Relaxed structures: Si0.90625Ge0.09375/Si0.25Ge0.75 on Si0.75Ge0.25(001)

Each layer is strained to the substrate's lattice, and an alloy is one quasirandom cell.

A superlattice of the two layers (Ge41Si55), relaxed in r2SCAN:
96
Lattice="7.7584 0 0 0 7.7584 0 0 0 33.2632" pbc="T T T"
Si 3.887 0.021 0.697
Si 3.885 3.857 0.7
Si 7.754 3.88 0.718
Si 7.752 7.757 0.717
Si 1.947 0.001 2.034
Si 1.945 3.878 2.045
Si 5.813 0.005 2.058
Si 5.814 3.874 2.059
Si 1.941 1.933 3.388
Si 5.818 1.939 3.408
Si 1.944 5.824 3.381
Si 5.815 5.819 3.4
Si 0.007 1.936 4.739
Si 3.873 1.935 4.747
Si 0.01 5.822 4.732
Si 3.87 5.823 4.74
Si 0.006 -0.001 6.089
Si 0.031 3.879 6.068
Si 3.849 3.883 6.078
Si 3.874 7.754 6.099
Ge 5.823 3.901 7.427
Si 5.824 7.738 7.43
Si 1.935 0.003 7.451
Si 1.935 3.877 7.451
Si 1.939 1.939 8.81
Ge 5.819 1.913 8.833
Si 1.916 5.82 8.788
Si 5.843 5.844 8.809
Si 0.03 1.937 10.189
Si 3.849 1.937 10.191
Si 0.006 5.824 10.167
Ge 3.874 5.824 10.168
Si 3.869 0.021 11.55
Si 0.005 3.884 11.52
Si 3.874 3.86 11.543
Si 0.011 7.756 11.528
Si 1.935 0.002 12.892
Si 5.823 0.005 12.869
Si 1.935 3.879 12.884
Si 5.824 3.876 12.87
Si 1.934 1.941 14.237
Si 5.823 1.94 14.219
Si 1.936 5.819 14.23
Si 5.822 5.82 14.212
Si 3.887 1.94 15.563
Si 7.749 1.938 15.569
Si 3.883 5.82 15.556
Si 7.754 5.822 15.567
Ge 3.885 3.884 16.949
Ge 7.749 0.003 16.964
Ge 7.751 3.878 16.95
Ge 3.887 7.755 16.952
Ge 1.943 0.009 18.396
Ge 1.937 3.872 18.386
Ge 5.821 3.901 18.41
Ge 5.814 7.738 18.429
Ge 1.961 1.945 19.849
Ge 1.933 5.815 19.814
Si 5.823 5.809 19.823
Ge 5.797 1.951 19.85
Ge 3.901 5.785 21.22
Ge 7.734 5.813 21.248
Ge 7.757 1.944 21.288
Si 3.88 1.971 21.256
Ge 3.887 0.016 22.613
Si 3.862 3.864 22.638
Si 7.749 7.743 22.646
Si 0.016 3.893 22.667
Si 1.946 3.886 24.005
Ge 5.811 3.907 24.032
Ge 1.921 7.751 24.026
Ge 5.836 7.727 24.056
Ge 1.936 1.971 25.428
Ge 1.967 5.786 25.447
Ge 5.822 1.943 25.451
Si 5.794 5.812 25.469
Si 3.901 5.813 26.846
Ge 0.001 1.948 26.883
Ge 3.879 1.944 26.876
Ge 7.736 5.809 26.855
Ge 3.889 3.915 28.284
Ge 7.751 3.884 28.32
Ge 3.884 7.721 28.272
Ge 7.756 7.753 28.306
Ge 1.95 3.885 29.729
Ge 1.951 7.753 29.727
Ge 5.81 3.907 29.761
Ge 5.809 7.731 29.75
Ge 1.976 1.939 31.172
Ge 5.785 1.938 31.178
Ge 1.942 5.82 31.168
Si 5.817 5.821 31.166
Ge 0 1.939 32.593
Si 3.88 1.94 32.603
Ge 3.908 5.816 32.585
Ge 7.73 5.82 32.585
